Relaxed structures from a DFT study of N on O's site in amorphous InGaZnO4

They can include metastable forms and reference structures, such as a clean host or a free molecule. Learned potentials proposed many of the starting structures, and made any amorphous part.

A periodic cell (Ga24In24NO95Zn24, charge +1), relaxed in r2SCAN:
168
Lattice="12.9342 0 0 0 12.9342 0 0 0 12.9342" pbc="T T T"
O 1.069 1.444 0.066
O 11.529 8.554 0.136
O 0.389 11.297 0.135
O 12.05 3.277 0.251
O 1.966 4.469 0.253
In 7.732 8.745 0.251
In 10.167 11.822 0.274
O 5.353 11.373 0.41
In 10.211 4.1 0.707
Zn 3.812 3.801 0.839
O 8.195 5.276 0.827
O 0.916 7.023 0.871
O 8.798 2.563 0.991
O 10.841 6.104 0.961
Zn 7.08 3.624 1.094
O 2.662 9.548 1.058
Zn 7.097 11.459 1.307
O 10.952 0.347 1.461
O 4.599 7.511 1.501
Ga 1.576 10.975 1.543
Zn 2.158 1.305 1.644
Zn 12.16 1.892 1.6
In 4.662 9.8 1.6
Ga 10.824 8.863 1.834
O 2.755 12.393 1.77
In 2.504 7.601 1.947
O 9.068 8.167 1.889
Zn 12.46 6.341 2.031
O 6.706 9.548 1.974
Ga 8.815 6.348 2.188
O 10.488 10.632 2.248
O 7.88 12.844 2.219
O 5.629 3.977 2.321
O 3.062 2.812 2.495
In 9.381 1.315 2.731
O 10.738 2.989 2.723
O 0.431 0.907 2.798
In 5.233 5.947 2.919
Zn 11.978 12.225 2.867
O 0.472 10.834 3.002
O 5.239 0.566 3.097
O 3.05 5.865 3.119
O 11.875 7.995 3.1
Zn 4.899 2.459 3.285
O 0.023 4.971 3.257
O 7.182 6.683 3.255
Ga 3.752 12.443 3.323
Zn 7.535 8.696 3.517
O 4.325 10.703 3.475
In 1.87 4.139 3.571
O 9.676 5.827 3.738
O 2.541 8.557 3.787
Ga 6.871 12.891 3.843
O 10.464 12.912 4.142
O 7.805 1.475 4.341
In 11.32 4.199 4.295
In 0.534 9.307 4.437
In 9.756 10.89 4.42
O 7.61 11.182 4.385
Ga 0.964 0.989 4.544
O 2.788 0.438 4.636
Ga 3.844 9.407 4.769
O 0.928 2.788 4.92
Zn 7.925 5.76 4.907
In 10.72 7.529 4.857
O 8.954 8.772 4.886
Zn 2.503 6.677 4.983
O 5.124 6.006 5.069
O 5.653 9.068 5.221
O 11.528 9.725 5.236
O 5.106 2.779 5.272
O 0.709 7.375 5.367
O 5.694 12.444 5.623
O 12.836 0.1 5.728
O 2.696 4.717 5.654
O 11.157 5.658 5.843
Ga 6.456 10.747 5.775
O 11.04 2.84 5.914
Ga 4.523 4.474 5.901
O 8.171 4.187 5.97
O 3.159 10.574 6.033
In 7.151 2.344 6.083
In 10.808 0.675 6.192
In 4.134 0.856 6.229
N 1.707 10.123 6.211
Ga 5.396 7.481 6.322
O 3.484 7.874 6.258
O 7.24 6.833 6.411
O 9.998 11.521 6.49
In 1.38 3.375 6.849
Zn 8.365 8.394 6.816
Zn 0.815 11.779 6.808
Ga 9.708 3.668 6.893
In 12.718 6.478 6.954
O 10.907 7.999 7.132
Ga 11.183 9.957 7.113
O 8.918 1.916 7.188
O 7.316 10.026 7.249
Ga 2.087 8.616 7.372
O 3.233 2.444 7.5
O 2.689 12.629 7.502
O 5.397 4.551 7.563
O 5.777 1.563 7.72
O 0.493 4.829 7.942
Ga 3.484 11.055 7.913
Zn 8.657 11.314 7.878
O 0.579 1.848 8.044
O 12.559 10.818 8.009
O 5.5 7.634 8.221
O 0.882 7.629 8.284
Ga 4.782 3.023 8.379
O 9.854 4.755 8.419
In 6.936 6.055 8.429
O 5.197 11.276 8.424
O 10.898 0.564 8.514
Zn 10.227 6.659 8.465
Zn 2.144 1.066 8.741
O 8.508 7.567 8.681
O 2.941 9.54 8.778
O 10.091 10.243 8.788
Zn 6.022 0.024 8.879
Zn 9.064 1.262 9.018
In 5.967 9.415 9.145
O 7.93 12.613 9.079
Ga 12.236 1.632 9.315
In 11.506 11.67 9.59
Zn 0.356 4.511 9.807
O 11.766 3.239 10.024
Zn 0.072 7.631 10.007
Ga 10.068 3.974 10.13
O 4.585 3.155 10.155
O 11.071 7.417 10.235
In 9.407 8.839 10.169
O 8.916 2.601 10.336
O 7.106 5.209 10.267
O 7.603 9.888 10.318
O 12.828 0.175 10.352
O 2.88 0.755 10.426
O 1.517 3.241 10.774
In 2.771 9.205 10.946
O 0.708 9.161 10.988
O 4.847 9.623 10.955
O 5.809 12.701 10.985
Ga 3.144 2.446 11.075
O 0.372 5.989 11.072
In 7.805 11.79 11.064
Zn 5.902 4.111 11.259
O 11.029 10.774 11.469
O 9.977 5.098 11.586
O 2.838 11.246 11.583
Ga 4.657 11.35 11.643
In 1.414 12.756 11.729
O 9.197 0.142 11.804
Zn 7.951 6.027 11.81
O 3.113 7.247 11.892
O 9.092 7.713 11.933
Zn 8.51 1.907 12.097
Ga 10.781 6.85 12.119
Zn 5.432 1.24 12.206
O 6.471 7.417 12.245
Ga 12.5 9.861 12.209
O 6.677 2.647 12.337
Ga 1.644 6.11 12.367
Ga 0.765 3.213 12.475
Ga 4.806 6.835 12.622
O 4.89 5.02 12.69
O 3.825 2.085 12.754
O 8.348 10.721 12.886

A periodic cell (Ga24In24NO95Zn24, charge +1), relaxed in HSE06:
168
Lattice="12.9342 0 0 0 12.9342 0 0 0 12.9342" pbc="T T T"
O 1.091 1.441 0.056
O 11.52 8.571 0.137
O 0.423 11.29 0.143
O 12.046 3.256 0.25
O 1.952 4.474 0.234
In 7.742 8.739 0.263
In 10.155 11.823 0.269
O 5.36 11.34 0.412
In 10.219 4.105 0.691
Zn 3.788 3.804 0.825
O 8.208 5.279 0.829
O 10.871 6.09 0.927
O 0.942 7.018 0.883
O 8.813 2.576 0.984
Zn 7.085 3.632 1.087
O 2.685 9.552 1.095
Zn 7.11 11.45 1.306
O 10.936 0.329 1.467
O 4.598 7.506 1.518
Zn 12.133 1.889 1.618
In 4.675 9.798 1.621
Ga 1.59 10.973 1.559
Zn 2.137 1.301 1.66
Ga 10.817 8.857 1.837
O 2.752 12.397 1.801
O 9.067 8.14 1.881
Zn 12.469 6.337 2.028
In 2.513 7.608 1.96
O 6.714 9.541 1.979
Ga 8.787 6.333 2.209
O 7.867 12.854 2.219
O 5.634 3.987 2.326
O 10.468 10.619 2.257
O 3.047 2.825 2.498
In 9.375 1.311 2.725
O 10.722 2.983 2.733
O 0.42 0.909 2.811
In 5.22 5.941 2.927
Zn 11.971 12.214 2.869
O 0.468 10.816 3.002
O 5.241 0.575 3.115
O 3.044 5.866 3.122
O 11.856 7.982 3.099
Zn 4.888 2.471 3.285
O 0.015 4.946 3.253
O 7.167 6.67 3.265
Ga 3.763 12.447 3.337
Zn 7.551 8.676 3.506
O 4.332 10.707 3.482
In 1.865 4.145 3.583
O 9.659 5.819 3.748
O 2.547 8.562 3.793
Ga 6.875 12.9 3.845
O 10.452 12.903 4.151
O 7.807 1.479 4.34
In 11.302 4.205 4.287
In 9.756 10.888 4.433
O 7.618 11.202 4.399
Ga 0.969 0.994 4.55
In 0.539 9.314 4.45
O 2.794 0.441 4.644
Ga 3.84 9.416 4.773
O 0.958 2.785 4.933
Zn 7.92 5.75 4.927
In 10.723 7.54 4.854
O 8.959 8.77 4.877
Zn 2.519 6.684 4.988
O 5.103 6.019 5.071
O 5.637 9.085 5.243
O 11.532 9.72 5.236
O 5.115 2.791 5.279
O 0.722 7.386 5.361
O 5.688 12.447 5.63
O 12.835 0.113 5.731
O 2.701 4.715 5.651
O 11.186 5.684 5.812
Ga 6.459 10.756 5.776
O 11.019 2.842 5.894
Ga 4.524 4.48 5.904
O 8.16 4.173 5.993
O 3.127 10.565 6.03
In 7.154 2.334 6.076
In 10.811 0.672 6.182
In 4.138 0.86 6.225
N 1.708 10.127 6.205
Ga 5.383 7.493 6.324
O 3.476 7.883 6.273
O 7.217 6.829 6.421
O 10.009 11.509 6.497
Zn 8.352 8.387 6.808
Zn 0.802 11.777 6.808
In 1.4 3.372 6.85
Ga 9.697 3.64 6.9
In 12.737 6.471 6.928
O 10.88 8.002 7.122
Ga 11.18 9.949 7.114
O 8.92 1.892 7.175
O 7.325 10.031 7.24
Ga 2.069 8.623 7.37
O 3.246 2.437 7.487
O 2.699 12.626 7.493
O 5.375 4.564 7.572
O 5.787 1.568 7.713
O 0.527 4.84 7.92
Ga 3.48 11.05 7.9
Zn 8.67 11.297 7.895
O 12.548 10.815 8.009
O 0.596 1.867 8.055
O 5.497 7.661 8.221
O 0.843 7.65 8.261
Ga 4.787 3.021 8.369
O 9.892 4.732 8.409
In 6.897 6.075 8.44
O 5.192 11.27 8.401
O 10.916 0.561 8.515
Zn 10.22 6.645 8.452
Zn 2.153 1.054 8.734
O 8.499 7.543 8.674
O 2.914 9.554 8.772
O 10.104 10.237 8.815
Zn 6.03 0.013 8.867
Zn 9.074 1.249 9.01
In 5.962 9.433 9.14
O 7.933 12.606 9.086
Ga 12.252 1.629 9.316
In 11.52 11.669 9.59
Zn 0.388 4.508 9.789
O 11.788 3.237 10.02
Zn 0.066 7.64 10.005
O 4.576 3.14 10.141
Ga 10.094 3.967 10.126
In 9.383 8.81 10.142
O 11.06 7.413 10.237
O 12.848 0.165 10.337
O 8.951 2.591 10.328
O 7.071 5.233 10.265
O 7.607 9.894 10.288
O 2.871 0.749 10.428
O 1.519 3.232 10.779
In 2.768 9.217 10.935
O 4.836 9.635 10.927
O 0.42 5.998 11.039
O 0.712 9.158 11.002
O 5.811 12.686 10.993
Ga 3.138 2.436 11.071
In 7.798 11.778 11.062
Zn 5.868 4.12 11.252
O 11.069 10.83 11.491
O 9.969 5.094 11.575
O 2.841 11.245 11.589
Ga 4.657 11.341 11.653
In 1.415 12.751 11.728
O 9.151 0.13 11.833
Zn 7.943 6.033 11.807
O 3.121 7.27 11.897
O 9.083 7.723 11.92
Zn 8.514 1.919 12.089
Ga 10.763 6.856 12.114
Zn 5.447 1.258 12.187
Ga 12.508 9.871 12.22
O 6.684 2.667 12.325
O 6.468 7.431 12.274
Ga 1.652 6.123 12.361
Ga 0.762 3.206 12.475
Ga 4.804 6.846 12.634
O 3.841 2.098 12.736
O 4.876 5.036 12.691
O 8.35 10.705 12.879

A periodic cell (Ga24In24NO95Zn24, net moment 1 μB), relaxed in r2SCAN:
168
Lattice="12.9342 0 0 0 12.9342 0 0 0 12.9342" pbc="T T T"
O 1.076 1.441 0.054
O 11.541 8.569 0.111
O 0.409 11.296 0.108
O 12 3.205 0.194
O 1.932 4.467 0.233
In 7.76 8.714 0.27
In 10.165 11.803 0.28
O 5.333 11.364 0.435
In 10.209 4.11 0.7
O 8.223 5.265 0.839
O 10.955 6.065 0.85
Zn 3.777 3.822 0.86
O 0.945 7.044 0.888
O 8.797 2.557 0.971
Zn 7.088 3.627 1.112
O 2.664 9.573 1.078
Zn 7.089 11.423 1.298
O 10.961 0.321 1.472
O 4.583 7.527 1.517
Ga 1.555 10.983 1.549
Zn 2.136 1.336 1.649
Zn 12.148 1.88 1.599
In 4.661 9.812 1.653
O 9.091 8.103 1.846
Ga 10.813 8.837 1.805
O 2.724 12.416 1.76
Zn 12.479 6.328 2.018
In 2.497 7.651 2
O 6.71 9.521 1.98
Ga 8.717 6.346 2.239
O 10.449 10.602 2.234
O 7.918 12.782 2.215
O 5.624 3.974 2.328
O 3.045 2.833 2.52
In 9.386 1.318 2.704
O 10.74 2.989 2.706
O 0.421 0.91 2.803
In 5.193 5.941 2.921
Zn 11.939 12.187 2.896
O 0.433 10.805 2.987
O 5.234 0.579 3.087
O 3.025 5.882 3.127
O 11.84 7.959 3.083
O 12.929 4.905 3.2
Zn 4.895 2.475 3.307
O 7.14 6.634 3.283
Ga 3.732 12.473 3.295
O 4.314 10.752 3.521
In 1.852 4.159 3.613
O 9.632 5.788 3.745
Zn 7.257 8.686 3.682
Ga 6.891 0.007 3.81
O 2.569 8.632 3.832
O 10.419 12.865 4.138
O 7.818 1.563 4.219
In 11.298 4.199 4.294
In 0.464 9.236 4.404
In 9.628 10.861 4.404
O 7.438 11.206 4.444
Ga 0.953 0.998 4.545
O 2.78 0.425 4.644
In 10.649 7.522 4.85
Zn 7.889 5.643 4.923
O 8.875 8.769 4.893
Ga 3.884 9.465 4.878
O 0.933 2.787 4.952
Zn 2.542 6.715 4.992
O 5.71 8.826 4.968
O 5.079 5.963 5.067
O 0.685 7.251 5.214
O 11.437 9.694 5.177
O 5.069 2.775 5.296
O 12.834 0.081 5.714
O 2.671 4.732 5.683
O 11.142 5.667 5.831
O 5.973 12.897 5.763
O 11.004 2.821 5.89
Ga 4.499 4.457 5.933
Ga 6.226 10.941 5.861
O 8.066 4.063 5.994
In 7.112 2.127 6.088
In 10.792 0.634 6.178
In 4.126 0.914 6.229
N 1.538 10.027 6.154
O 4.381 10.678 6.238
Ga 5.416 7.458 6.255
O 3.503 7.95 6.252
O 7.246 6.768 6.396
O 9.952 11.493 6.471
Zn 0.913 11.765 6.731
Zn 8.203 8.447 6.775
In 1.377 3.388 6.882
Ga 9.634 3.586 6.868
In 12.756 6.503 6.902
O 8.938 1.789 7.143
O 11.016 7.978 7.126
Ga 11.184 9.948 7.059
O 7.174 10.095 7.246
Ga 2.138 8.69 7.388
O 2.73 12.595 7.45
O 3.243 2.458 7.526
O 5.308 4.636 7.609
O 5.826 1.683 7.887
O 0.439 4.838 7.944
O 12.584 10.822 7.917
Ga 3.654 11.087 7.913
Zn 8.622 11.278 7.871
O 0.61 1.826 8.04
O 5.532 7.676 8.167
O 0.969 7.614 8.25
Ga 4.766 3.096 8.441
O 9.787 4.719 8.373
In 6.918 6.058 8.419
Zn 10.212 6.625 8.351
O 10.932 0.538 8.508
O 8.52 7.582 8.599
Zn 2.177 1.02 8.724
O 10.12 10.228 8.749
O 2.992 9.597 8.774
O 5.161 11.405 8.87
Zn 6.052 0.15 9.015
Zn 9.099 1.218 9.009
O 7.952 12.593 9.095
In 5.947 9.436 9.168
Ga 12.263 1.619 9.308
In 11.553 11.643 9.547
Zn 0.32 4.525 9.815
Zn 0.089 7.632 9.949
O 11.738 3.229 9.977
Ga 10.032 3.955 10.089
In 9.425 8.805 10.117
O 4.498 3.287 10.201
O 11.088 7.385 10.179
O 12.878 0.149 10.318
O 8.891 2.571 10.302
O 7.075 5.226 10.263
O 7.636 9.873 10.286
O 2.911 0.779 10.423
O 1.467 3.219 10.762
O 0.713 9.176 10.94
In 2.785 9.223 10.947
O 4.876 9.562 11.034
Ga 3.116 2.468 11.096
O 0.371 6.013 11.07
In 7.842 11.765 11.066
O 5.887 12.746 11.12
Zn 5.867 4.159 11.297
O 11.045 10.793 11.439
O 9.935 5.079 11.54
O 2.883 11.257 11.567
Ga 4.71 11.34 11.623
In 1.449 12.752 11.722
O 9.199 0.142 11.834
Zn 7.976 6.017 11.796
O 3.112 7.256 11.881
O 9.115 7.705 11.894
Zn 8.489 1.908 12.078
Ga 10.809 6.828 12.06
Ga 12.508 9.867 12.18
Zn 5.426 1.26 12.307
O 6.664 2.686 12.344
O 6.494 7.378 12.284
Ga 1.642 6.13 12.373
Ga 0.731 3.206 12.466
Ga 4.799 6.869 12.639
O 4.859 5.052 12.739
O 3.802 2.107 12.779
O 8.354 10.692 12.88

A periodic cell (Ga24In24NO95Zn24, net moment 1 μB), relaxed in HSE06:
168
Lattice="12.9342 0 0 0 12.9342 0 0 0 12.9342" pbc="T T T"
O 1.098 1.441 0.044
O 11.535 8.588 0.114
O 0.44 11.289 0.114
O 12 3.192 0.2
O 1.923 4.473 0.213
In 7.773 8.704 0.286
In 10.154 11.803 0.273
O 5.341 11.336 0.443
In 10.216 4.114 0.682
Zn 3.756 3.822 0.846
O 8.239 5.268 0.842
O 10.987 6.05 0.814
O 0.974 7.036 0.9
O 8.81 2.57 0.966
Zn 7.091 3.636 1.102
O 2.685 9.574 1.113
Zn 7.107 11.405 1.299
O 10.939 0.306 1.478
O 4.583 7.519 1.534
Zn 12.117 1.878 1.615
Ga 1.567 10.977 1.562
Zn 2.113 1.329 1.665
In 4.677 9.802 1.667
O 9.099 8.075 1.833
Ga 10.809 8.838 1.808
O 2.718 12.416 1.788
Zn 12.487 6.326 2.013
In 2.508 7.655 2.013
O 6.721 9.511 1.987
O 10.426 10.594 2.242
O 7.894 12.803 2.203
O 5.625 3.978 2.329
Ga 8.701 6.334 2.256
O 3.027 2.842 2.523
In 9.375 1.317 2.7
O 10.722 2.985 2.716
O 0.405 0.912 2.811
In 5.183 5.93 2.931
Zn 11.922 12.172 2.895
O 0.425 10.788 2.983
O 5.225 0.582 3.126
O 3.02 5.881 3.132
O 11.825 7.952 3.083
O 12.923 4.893 3.206
Zn 4.878 2.486 3.307
O 7.128 6.612 3.287
Ga 3.734 12.463 3.308
O 4.324 10.747 3.517
In 1.845 4.163 3.621
Zn 7.247 8.659 3.688
Ga 6.895 0.02 3.8
O 9.618 5.783 3.757
O 2.571 8.637 3.837
O 10.397 12.852 4.147
O 7.818 1.561 4.229
In 11.28 4.209 4.287
In 0.467 9.244 4.412
In 9.623 10.856 4.428
Ga 0.946 1.001 4.546
O 7.431 11.243 4.472
O 2.772 0.419 4.646
In 10.655 7.531 4.847
Zn 7.883 5.625 4.939
O 5.696 8.777 4.945
O 8.878 8.768 4.886
Ga 3.908 9.451 4.864
O 0.962 2.78 4.962
Zn 2.542 6.718 4.992
O 5.07 5.948 5.067
O 0.691 7.27 5.214
O 11.439 9.684 5.183
O 5.064 2.777 5.304
O 12.822 0.095 5.716
O 2.667 4.729 5.679
O 11.166 5.69 5.804
O 5.956 12.926 5.81
O 10.989 2.823 5.868
Ga 4.489 4.453 5.94
Ga 6.229 11.001 5.894
O 8.059 4.04 6.01
In 7.112 2.114 6.097
In 10.785 0.631 6.17
In 4.109 0.934 6.212
Ga 5.403 7.445 6.248
N 1.527 10.029 6.157
O 4.393 10.665 6.218
O 3.499 7.946 6.257
O 7.227 6.753 6.407
O 9.962 11.479 6.483
Zn 0.897 11.777 6.74
Zn 8.174 8.442 6.76
In 1.388 3.387 6.882
Ga 9.629 3.562 6.87
In 12.766 6.508 6.888
O 8.951 1.763 7.129
O 11.015 7.973 7.126
Ga 11.189 9.939 7.068
O 7.181 10.105 7.233
Ga 2.14 8.689 7.383
O 2.737 12.596 7.434
O 3.259 2.455 7.517
O 5.28 4.656 7.617
O 5.869 1.721 7.911
O 0.462 4.85 7.92
O 12.577 10.823 7.927
Ga 3.656 11.087 7.883
Zn 8.638 11.26 7.896
O 0.629 1.842 8.051
O 0.953 7.631 8.234
O 5.535 7.707 8.159
Zn 10.204 6.611 8.334
Ga 4.775 3.103 8.439
O 9.822 4.695 8.363
In 6.878 6.082 8.432
O 10.949 0.536 8.513
O 8.514 7.563 8.586
Zn 2.189 1.011 8.72
O 2.986 9.613 8.76
O 10.134 10.218 8.774
O 5.173 11.412 8.81
Zn 6.066 0.151 9.001
Zn 9.111 1.209 9.005
O 7.962 12.589 9.108
In 5.941 9.462 9.156
Ga 12.278 1.617 9.309
In 11.564 11.645 9.549
Zn 0.352 4.522 9.796
Zn 0.089 7.643 9.949
O 11.76 3.228 9.974
Ga 10.058 3.949 10.084
In 9.403 8.778 10.091
O 4.482 3.283 10.192
O 11.082 7.385 10.186
O 7.641 9.883 10.248
O 12.896 0.143 10.307
O 8.927 2.563 10.299
O 7.043 5.252 10.262
O 2.902 0.776 10.427
O 1.465 3.211 10.767
In 2.786 9.236 10.929
O 0.422 6.021 11.036
O 0.721 9.177 10.953
O 4.867 9.584 10.999
Ga 3.107 2.462 11.093
In 7.828 11.753 11.066
O 5.879 12.726 11.122
Zn 5.837 4.167 11.291
O 9.928 5.078 11.528
O 11.084 10.846 11.46
O 2.881 11.257 11.574
Ga 4.703 11.336 11.646
In 1.448 12.75 11.722
Zn 7.969 6.024 11.793
O 9.152 0.127 11.862
O 3.124 7.28 11.884
O 9.106 7.714 11.881
Zn 8.494 1.916 12.073
Ga 10.791 6.834 12.053
Ga 12.517 9.877 12.189
Zn 5.439 1.277 12.278
O 6.672 2.702 12.331
O 6.491 7.395 12.31
Ga 1.654 6.143 12.365
Ga 0.728 3.201 12.467
O 4.851 5.066 12.743
Ga 4.799 6.877 12.652
O 3.817 2.117 12.761
O 8.355 10.672 12.87

A periodic cell (Ga24In24NO95Zn24, charge -1), relaxed in r2SCAN:
168
Lattice="12.9342 0 0 0 12.9342 0 0 0 12.9342" pbc="T T T"
O 1.055 1.426 0.062
O 11.515 8.562 0.117
O 0.403 11.285 0.103
O 11.983 3.195 0.199
O 1.916 4.454 0.213
In 7.726 8.712 0.286
In 10.143 11.788 0.3
O 5.293 11.274 0.516
In 10.187 4.088 0.694
O 8.209 5.241 0.834
Zn 3.758 3.822 0.872
O 10.921 6.052 0.86
O 0.904 7.022 0.85
O 8.776 2.535 0.965
Zn 7.07 3.605 1.114
O 2.664 9.565 1.086
Zn 7.048 11.406 1.355
O 10.945 0.311 1.482
O 4.571 7.511 1.517
Ga 1.55 10.968 1.545
Zn 12.122 1.88 1.616
Zn 2.096 1.337 1.67
Ga 10.787 8.824 1.813
In 4.63 9.76 1.81
O 2.696 12.421 1.755
O 9.065 8.079 1.857
Zn 12.46 6.314 2.014
In 2.465 7.615 1.955
O 6.698 9.488 2.038
Ga 8.725 6.308 2.236
O 10.423 10.586 2.243
O 5.592 3.959 2.303
O 7.894 12.754 2.268
O 3.014 2.828 2.526
In 9.361 1.304 2.711
O 10.717 2.984 2.702
O 0.393 0.92 2.827
In 5.169 5.926 2.912
Zn 11.934 12.187 2.907
O 5.221 0.584 3.045
O 0.407 10.798 2.968
O 3.011 5.839 3.076
O 11.823 7.944 3.076
O 12.908 4.885 3.186
Zn 4.867 2.476 3.321
O 7.138 6.568 3.28
Ga 3.712 12.501 3.284
In 1.838 4.164 3.633
O 4.186 10.764 3.624
Zn 7.301 8.585 3.68
O 9.629 5.765 3.754
O 2.546 8.555 3.771
Ga 6.863 0.047 3.878
O 10.421 12.854 4.149
O 7.822 1.626 4.181
In 11.287 4.185 4.298
In 0.463 9.236 4.407
In 9.625 10.853 4.417
O 7.463 11.252 4.506
O 2.769 0.467 4.632
Ga 0.937 1.006 4.57
Zn 7.882 5.617 4.941
In 10.669 7.507 4.857
O 8.9 8.743 4.901
O 0.904 2.797 4.97
Zn 2.564 6.776 4.96
O 5.855 8.879 5.016
O 5.026 6.025 5.051
Ga 3.417 9.724 5.06
O 0.666 7.241 5.207
O 11.44 9.684 5.188
O 5.04 2.844 5.286
O 12.838 0.072 5.742
O 6.01 0.156 5.717
O 2.64 4.767 5.683
O 11.149 5.654 5.836
Ga 6.269 10.608 5.773
O 10.99 2.805 5.888
Ga 4.474 4.51 5.928
O 8.044 4.046 6.027
N 1.74 10.062 5.971
In 7.087 2.102 6.087
In 10.794 0.617 6.191
In 4.13 0.926 6.215
Ga 5.378 7.533 6.234
O 3.498 8 6.255
O 4.502 10.737 6.301
O 7.217 6.745 6.401
O 9.961 11.482 6.485
Zn 0.92 11.66 6.652
Zn 8.23 8.385 6.79
In 1.382 3.399 6.892
Ga 9.617 3.553 6.875
In 12.764 6.501 6.903
O 8.932 1.758 7.142
O 10.991 7.964 7.136
Ga 11.184 9.935 7.073
O 7.225 10.031 7.297
Ga 2.062 8.786 7.35
O 2.767 12.606 7.438
O 3.237 2.462 7.52
O 5.264 4.662 7.613
O 12.588 10.805 7.924
Ga 3.706 11.119 7.939
Zn 8.616 11.279 7.869
O 5.839 1.712 7.962
O 0.442 4.848 7.957
O 0.606 1.846 8.059
O 0.935 7.671 8.23
O 5.516 7.695 8.167
Ga 4.747 3.112 8.444
O 9.805 4.687 8.375
In 6.866 6.055 8.412
Zn 10.206 6.594 8.357
O 10.929 0.526 8.523
O 8.513 7.534 8.626
Zn 2.171 1.001 8.705
O 2.934 9.656 8.762
O 10.109 10.215 8.763
Zn 6.044 0.15 9.037
Zn 9.089 1.198 9.01
O 5.168 11.401 8.974
O 7.943 12.574 9.119
In 5.961 9.43 9.187
Ga 12.263 1.602 9.321
In 11.56 11.622 9.548
Zn 0.3 4.499 9.815
Zn 0.073 7.632 9.937
O 11.723 3.206 9.998
Ga 10.02 3.935 10.094
In 9.412 8.786 10.12
O 4.444 3.339 10.197
O 11.075 7.373 10.196
O 12.877 0.134 10.328
O 8.874 2.554 10.301
O 7.047 5.22 10.26
O 7.627 9.843 10.346
O 2.902 0.779 10.416
O 1.435 3.191 10.762
O 0.692 9.168 10.945
In 2.766 9.229 10.918
O 0.371 6.005 11.036
O 4.858 9.522 11.045
Ga 3.099 2.468 11.089
In 7.831 11.748 11.091
O 5.883 12.709 11.207
Zn 5.834 4.162 11.302
O 9.919 5.066 11.54
O 11.028 10.788 11.451
O 2.884 11.249 11.58
Ga 4.711 11.285 11.694
In 1.455 12.745 11.727
Zn 7.955 6.01 11.789
O 9.187 0.131 11.851
O 3.09 7.256 11.876
O 9.094 7.697 11.91
Zn 8.46 1.892 12.073
Ga 10.783 6.824 12.071
Ga 12.49 9.86 12.188
Zn 5.401 1.251 12.332
O 6.64 2.682 12.334
Ga 1.63 6.112 12.347
O 6.483 7.365 12.293
Ga 0.713 3.187 12.469
Ga 4.778 6.878 12.634
O 4.827 5.06 12.737
O 3.782 2.112 12.774
O 8.321 10.691 12.922
